Relaxed structures: R-3m RbLaS2(10-14) on Pm-3m Ca3PN(110)

3 cells of RbLaS2(10-14) on 4 of Ca3PN(110), with [20-2-1] along [001]; the film is strained by +3.5% and +3.1% in the plane and −1.2% along its normal. The learned potential PET-MAD placed the film on the substrate, for up to three pairs of terminations. DFT then relaxed up to 6 Å on each side of the interface, with the rest of the substrate held and the rest of the film rigid, and the same atoms of each slab alone.

The interface (84 Ca, 18 La, 28 N, 28 P, 18 Rb and 36 S atoms), relaxed in r2SCAN+rVV10:
212
Lattice="9.3948 0 0 0 13.2863 0 0 0 53.76" pbc="T T F"
Ca 2.343 5.434 6.787
Ca 7.04 5.434 6.787
Ca 2.343 12.078 6.787
Ca 7.04 12.078 6.787
Ca 4.695 3.083 7.822
Ca 9.392 3.083 7.822
N 2.345 3.471 7.848
N 7.042 3.471 7.848
Ca 4.695 9.726 7.822
Ca 9.392 9.726 7.822
N 2.345 10.114 7.848
N 7.042 10.114 7.848
P 4.69 6.525 8.133
P 9.387 6.525 8.133
P 4.69 13.168 8.133
P 9.387 13.168 8.133
Ca 2.348 1.42 9.31
Ca 7.046 1.42 9.31
Ca 2.348 8.063 9.31
Ca 7.046 8.063 9.31
Ca 2.348 4.696 9.814
Ca 7.046 4.696 9.814
Ca 2.348 11.339 9.814
Ca 7.046 11.339 9.814
Ca 0 0.044 11.214
Ca 4.697 0.044 11.214
N 2.346 6.624 11.204
N 7.044 6.624 11.204
Ca 0 6.687 11.214
Ca 4.697 6.687 11.214
N 2.346 13.267 11.204
N 7.044 13.267 11.204
P 4.691 3.273 11.277
P 9.388 3.273 11.277
P 4.691 9.916 11.277
P 9.388 9.916 11.277
Ca 2.349 1.661 12.858
Ca 7.046 1.661 12.858
Ca 2.349 4.982 12.858
Ca 7.046 4.982 12.858
Ca 2.349 8.304 12.858
Ca 7.046 8.304 12.858
Ca 2.349 11.625 12.858
Ca 7.046 11.625 12.858
P 0 0 14.519
P 4.697 0 14.519
Ca 0 3.322 14.519
N 2.349 3.322 14.519
Ca 4.697 3.322 14.519
N 7.046 3.322 14.519
P 0 6.643 14.519
P 4.697 6.643 14.519
Ca 0 9.965 14.519
N 2.349 9.965 14.519
Ca 4.697 9.965 14.519
N 7.046 9.965 14.519
Ca 2.349 1.661 16.179
Ca 7.046 1.661 16.179
Ca 2.349 4.982 16.179
Ca 7.046 4.982 16.179
Ca 2.349 8.304 16.179
Ca 7.046 8.304 16.179
Ca 2.349 11.625 16.179
Ca 7.046 11.625 16.179
Ca 0 0 17.84
N 2.349 0 17.84
Ca 4.697 0 17.84
N 7.046 0 17.84
P 0 3.322 17.84
P 4.697 3.322 17.84
Ca 0 6.643 17.84
N 2.349 6.643 17.84
Ca 4.697 6.643 17.84
N 7.046 6.643 17.84
P 0 9.965 17.84
P 4.697 9.965 17.84
Ca 2.349 1.661 19.501
Ca 7.046 1.661 19.501
Ca 2.349 4.982 19.501
Ca 7.046 4.982 19.501
Ca 2.349 8.304 19.501
Ca 7.046 8.304 19.501
Ca 2.349 11.625 19.501
Ca 7.046 11.625 19.501
P 0 0 21.162
P 4.697 0 21.162
Ca 0 3.322 21.162
N 2.349 3.322 21.162
Ca 4.697 3.322 21.162
N 7.046 3.322 21.162
P 0 6.643 21.162
P 4.697 6.643 21.162
Ca 0 9.965 21.162
N 2.349 9.965 21.162
Ca 4.697 9.965 21.162
N 7.046 9.965 21.162
Ca 2.349 1.661 22.822
Ca 7.046 1.661 22.822
Ca 2.349 4.982 22.822
Ca 7.046 4.982 22.822
Ca 2.349 8.304 22.822
Ca 7.046 8.304 22.822
Ca 2.349 11.625 22.822
Ca 7.046 11.625 22.822
P 9.393 3.213 24.233
Ca 9.39 6.85 24.385
P 4.706 9.902 24.389
P 9.389 9.942 24.369
Ca 4.701 0.048 24.505
Ca 9.391 0.127 24.494
P 4.695 3.256 24.487
N 2.321 6.565 24.506
N 7.067 6.559 24.512
Ca 4.695 6.45 24.573
N 2.338 13.261 24.558
N 7.053 13.261 24.567
Ca 1.97 4.582 25.849
Ca 2.359 11.271 25.805
Ca 7.051 11.296 25.844
Ca 7.449 4.593 25.883
Ca 2.381 7.915 26.417
Ca 6.984 7.923 26.413
Ca 2.446 1.291 26.562
Ca 6.963 1.286 26.606
Ca 4.689 3.505 27.518
Ca 4.68 9.777 27.49
P 9.362 6.618 27.555
Ca 9.391 9.705 27.562
P 4.673 6.514 27.716
N 2.343 9.941 27.663
N 7.039 9.929 27.707
P 4.679 12.917 27.666
N 2.28 3.426 27.818
N 7.142 3.438 27.88
P 9.327 13.034 27.937
Ca 0.052 2.691 28.317
Ca 2.213 5.475 28.889
Ca 7.099 5.493 28.913
Ca 2.318 11.717 28.961
Ca 6.964 11.694 29.003
Rb 4.482 8.37 31.025
S 1.639 1.916 31.431
Rb 4.529 13.248 31.425
Rb 4.518 3.904 31.461
S 1.699 6.218 31.539
La 9.206 8.447 31.471
S 1.628 10.719 31.459
La 9.243 13.03 31.573
S 7.227 6.192 31.688
S 7.222 10.762 31.663
S 7.275 1.877 31.802
La 9.23 4.027 31.88
S 8.973 8.462 34.312
La 7.033 10.697 34.548
S 8.996 12.895 34.452
Rb 2.363 1.796 34.646
La 7.026 1.794 34.635
S 8.986 4.069 34.591
La 6.981 6.293 34.602
Rb 2.379 10.662 34.581
Rb 2.392 6.315 34.652
S 5.07 4.042 34.777
S 5.081 8.479 34.761
S 5.069 12.901 34.771
S 6.926 1.833 37.5
S 6.926 6.262 37.5
S 6.926 10.691 37.5
Rb 0.258 4.048 37.685
La 4.958 4.044 37.682
Rb 0.258 8.477 37.685
La 4.958 8.473 37.682
Rb 0.258 12.906 37.685
La 4.958 12.902 37.682
S 2.988 1.831 37.867
S 2.988 6.259 37.867
S 2.988 10.688 37.867
S 4.824 4.047 40.578
S 4.824 8.476 40.578
S 4.824 12.905 40.578
La 2.856 1.83 40.76
Rb 7.55 1.834 40.762
La 2.856 6.258 40.76
Rb 7.55 6.263 40.762
La 2.856 10.687 40.76
Rb 7.55 10.691 40.762
S 0.886 4.045 40.944
S 0.886 8.474 40.944
S 0.886 12.902 40.944
S 2.747 1.832 43.672
S 2.747 6.26 43.672
S 2.747 10.689 43.672
Rb 5.442 4.046 43.819
Rb 5.442 8.475 43.819
Rb 5.442 12.904 43.819
S 8.194 1.831 43.944
La 0.807 4.046 43.85
S 8.194 6.26 43.944
La 0.807 8.475 43.85
S 8.194 10.689 43.944
La 0.807 12.904 43.85
La 7.951 1.835 46.702
S 0.567 4.046 46.694
La 7.951 6.263 46.702
S 0.567 8.475 46.694
La 7.951 10.692 46.702
S 0.567 12.904 46.694
Rb 3.359 1.831 46.983
S 6.164 4.044 46.995
Rb 3.359 6.26 46.983
S 6.164 8.473 46.995
Rb 3.359 10.689 46.983
S 6.164 12.901 46.995

The strained slab of R-3m RbLaS2(10-14) alone (18 La, 18 Rb and 36 S atoms), relaxed in r2SCAN+rVV10:
72
Lattice="9.3948 0 0 0 13.2863 0 0 0 28.8" pbc="T T F"
S 1.627 1.787 6.622
Rb 4.436 4.005 6.609
S 1.628 6.215 6.623
Rb 4.438 8.435 6.613
S 1.628 10.645 6.623
Rb 4.436 12.86 6.611
S 7.22 1.787 6.907
La 9.216 4.002 6.899
S 7.221 6.216 6.908
La 9.217 8.431 6.9
S 7.22 10.645 6.907
La 9.217 12.859 6.9
S 8.972 4.001 9.668
S 8.972 8.43 9.668
S 8.972 12.859 9.668
Rb 2.339 1.79 9.81
La 6.979 1.786 9.769
Rb 2.339 6.21 9.811
La 6.98 6.215 9.769
Rb 2.337 10.644 9.812
La 6.978 10.644 9.769
S 5.042 4.001 9.947
S 5.042 8.429 9.948
S 5.041 12.858 9.947
S 6.899 1.787 12.682
S 6.899 6.216 12.682
S 6.899 10.644 12.682
Rb 0.23 4.002 12.867
La 4.931 3.998 12.864
Rb 0.23 8.431 12.867
La 4.931 8.427 12.864
Rb 0.23 12.86 12.867
La 4.931 12.855 12.864
S 2.961 1.784 13.049
S 2.961 6.213 13.049
S 2.961 10.642 13.049
S 4.797 4.001 15.76
S 4.797 8.43 15.76
S 4.797 12.859 15.76
La 2.829 1.784 15.941
Rb 7.523 1.788 15.944
La 2.829 6.212 15.941
Rb 7.523 6.216 15.944
La 2.829 10.641 15.941
Rb 7.523 10.645 15.944
S 0.859 3.999 16.127
S 0.859 8.428 16.127
S 0.859 12.856 16.127
S 2.72 1.786 18.854
S 2.72 6.214 18.854
S 2.72 10.643 18.854
La 0.78 4 19.032
Rb 5.415 4 19.001
La 0.78 8.429 19.032
Rb 5.415 8.429 19.001
La 0.78 12.857 19.032
Rb 5.415 12.858 19.001
S 8.167 1.785 19.126
S 8.167 6.214 19.126
S 8.167 10.643 19.126
La 7.924 1.788 21.884
S 0.539 4 21.876
La 7.924 6.217 21.884
S 0.539 8.429 21.876
La 7.924 10.646 21.884
S 0.539 12.858 21.876
Rb 3.332 1.785 22.165
S 6.137 3.998 22.177
Rb 3.332 6.214 22.165
S 6.137 8.426 22.177
Rb 3.332 10.643 22.165
S 6.137 12.855 22.177
